Relaxed crystal structures

NiMn2Se4 (Fd-3m), relaxed in r2SCAN:
{"group": "Fd-3m", "origin": 2, "cell": {"a": 10.392}, "sites": [["Ni", "8a", 0.125, 0.125, 0.125], ["Mn", "16d", 0.5, 0.5, 0.5], ["Se", "32e", 0.2543, 0.2543, 0.2543]]}

GdMnNi4 (F-43m), relaxed in r2SCAN:
{"group": "F-43m", "cell": {"a": 6.903}, "sites": [["Gd", "4a", 0, 0, 0], ["Mn", "4c", 0.25, 0.25, 0.25], ["Ni", "16e", 0.6237, 0.6237, 0.6237]]}

GdMnNi2Sb2 (I-42d), relaxed in r2SCAN:
{"group": "I-42d", "cell": {"a": 6.21, "c": 12.263}, "sites": [["Gd", "4a", 0, 0, 0], ["Mn", "4b", 0, 0, 0.5], ["Ni", "8d", 0.2662, 0.25, 0.125], ["Sb", "8c", 0, 0, 0.2554]]}

Ti2MnNi3Sb3 (Imm2), relaxed in r2SCAN:
{"group": "Imm2", "cell": {"a": 4.181, "b": 12.568, "c": 5.903}, "sites": [["Mn", "2a", 0, 0, 0], ["Ti", "4d", 0, 0.3332, 0.0046], ["Sb", "2a", 0, 0, 0.4989], ["Sb", "4d", 0, 0.3367, 0.5049], ["Ni", "2b", 0, 0.5, 0.2398], ["Ni", "4d", 0, 0.1702, 0.2596]]}

Ti3Mn2Ni5Sb5 (Imm2), relaxed in r2SCAN:
{"group": "Imm2", "cell": {"a": 4.184, "b": 20.93, "c": 5.911}, "sites": [["Ti", "2a", 0, 0, 0], ["Ti", "4d", 0, 0.2004, 0.0034], ["Mn", "4d", 0, 0.4009, -0.0011], ["Sb", "2a", 0, 0, 0.4995], ["Sb", "4d", 0, 0.1975, 0.5041], ["Sb", "4d", 0, 0.3992, 0.4986], ["Ni", "4d", 0, 0.0998, 0.2382], ["Ni", "4d", 0, 0.2974, 0.2584], ["Ni", "2b", 0, 0.5, 0.262]]}

Zr2MnNi3Sb3 (Imm2), relaxed in r2SCAN:
{"group": "Imm2", "cell": {"a": 4.278, "b": 12.898, "c": 6.065}, "sites": [["Mn", "2a", 0, 0, 0], ["Zr", "4d", 0, 0.3319, 0.0035], ["Sb", "2a", 0, 0, 0.5021], ["Sb", "4d", 0, 0.3403, 0.5032], ["Ni", "2b", 0, 0.5, 0.2458], ["Ni", "4d", 0, 0.167, 0.2554]]}

ZrTaMn2Ni4Sb4 (I-4), relaxed in r2SCAN:
{"group": "I-4", "cell": {"a": 6, "c": 11.986}, "sites": [["Zr", "2a", 0, 0, 0], ["Ta", "2c", 0, 0.5, 0.25], ["Mn", "2b", 0, 0, 0.5], ["Mn", "2d", 0, 0.5, 0.75], ["Ni", "8g", 0.2376, 0.257, 0.1281], ["Sb", "4e", 0, 0, 0.2553], ["Sb", "4f", 0, 0.5, 0.5061]]}

Ti3Mn2NiSb3 (Imm2), relaxed in r2SCAN:
{"group": "Imm2", "cell": {"a": 4.273, "b": 12.849, "c": 6.057}, "sites": [["Ti", "2a", 0, 0, -0.008], ["Ti", "4d", 0, 0.3366, 0.0078], ["Sb", "2a", 0, 0, 0.5016], ["Sb", "4d", 0, 0.3335, 0.5014], ["Ni", "2b", 0, 0.5, 0.2539], ["Mn", "4d", 0, 0.1651, 0.2517]]}

Zr2MnNiPt2Sb3 (Imm2), relaxed in r2SCAN:
{"group": "Imm2", "cell": {"a": 4.453, "b": 13.2, "c": 6.278}, "sites": [["Mn", "2a", 0, 0, -0.01], ["Zr", "4d", 0, 0.336, -0.0085], ["Sb", "2a", 0, 0, 0.5161], ["Sb", "4d", 0, 0.3469, 0.4826], ["Ni", "2b", 0, 0.5, 0.227], ["Pt", "4d", 0, 0.1679, 0.2444]]}

GdMnNi3Cu (R3m), relaxed in r2SCAN:
{"group": "R3m", "cell": {"a": 4.949, "c": 11.871}, "sites": [["Gd", "3a", 0, 0, 0], ["Mn", "3a", 0, 0, 0.2493], ["Cu", "3a", 0, 0, 0.6227], ["Ni", "9b", 0.498, 0.502, 0.1238]]}

TiNbMn2Ni4Sb4 (I-4), relaxed in r2SCAN:
{"group": "I-4", "cell": {"a": 5.94, "c": 11.874}, "sites": [["Ti", "2a", 0, 0, 0], ["Nb", "2c", 0, 0.5, 0.25], ["Mn", "2b", 0, 0, 0.5], ["Mn", "2d", 0, 0.5, 0.75], ["Ni", "8g", 0.2364, 0.2506, 0.1248], ["Sb", "4e", 0, 0, 0.2536], ["Sb", "4f", 0, 0.5, 0.5056]]}

Ti2MnNi3Sb3 (C2), relaxed in r2SCAN:
{"group": "C2", "cell": {"a": 13.233, "b": 5.907, "c": 8.371, "beta": 108.48}, "sites": [["Ti", "2a", 0, -0.0046, 0], ["Mn", "4c", 0.335, -0.002, 0.1673], ["Ti", "4c", 0.167, 0.5006, 0.3333], ["Ti", "2b", 0, 0, 0.5], ["Sb", "2a", 0, 0.4939, 0], ["Sb", "4c", 0.3324, 0.4984, 0.1638], ["Sb", "4c", 0.17, 0.0012, 0.3325], ["Sb", "2b", 0, 0.4996, 0.5], ["Ni", "4c", 0.0038, 0.2419, 0.2522], ["Ni", "4c", 0.3345, 0.2574, 0.4214], ["Ni", "4c", 0.6633, 0.2473, 0.0866]]}

Ti2MnNi3Sb3 (Amm2), relaxed in r2SCAN:
{"group": "Amm2", "cell": {"a": 4.008, "b": 11.288, "c": 6.469}, "sites": [["Mn", "2b", 0.5, 0, 0.585], ["Ti", "4e", 0.5, 0.2874, 0.7314], ["Ni", "2a", 0, 0, 0.2635], ["Ni", "4d", 0, 0.1237, 0.8999], ["Sb", "4d", 0, 0.334, 0.0204], ["Sb", "2b", 0.5, 0, 0.0147]]}
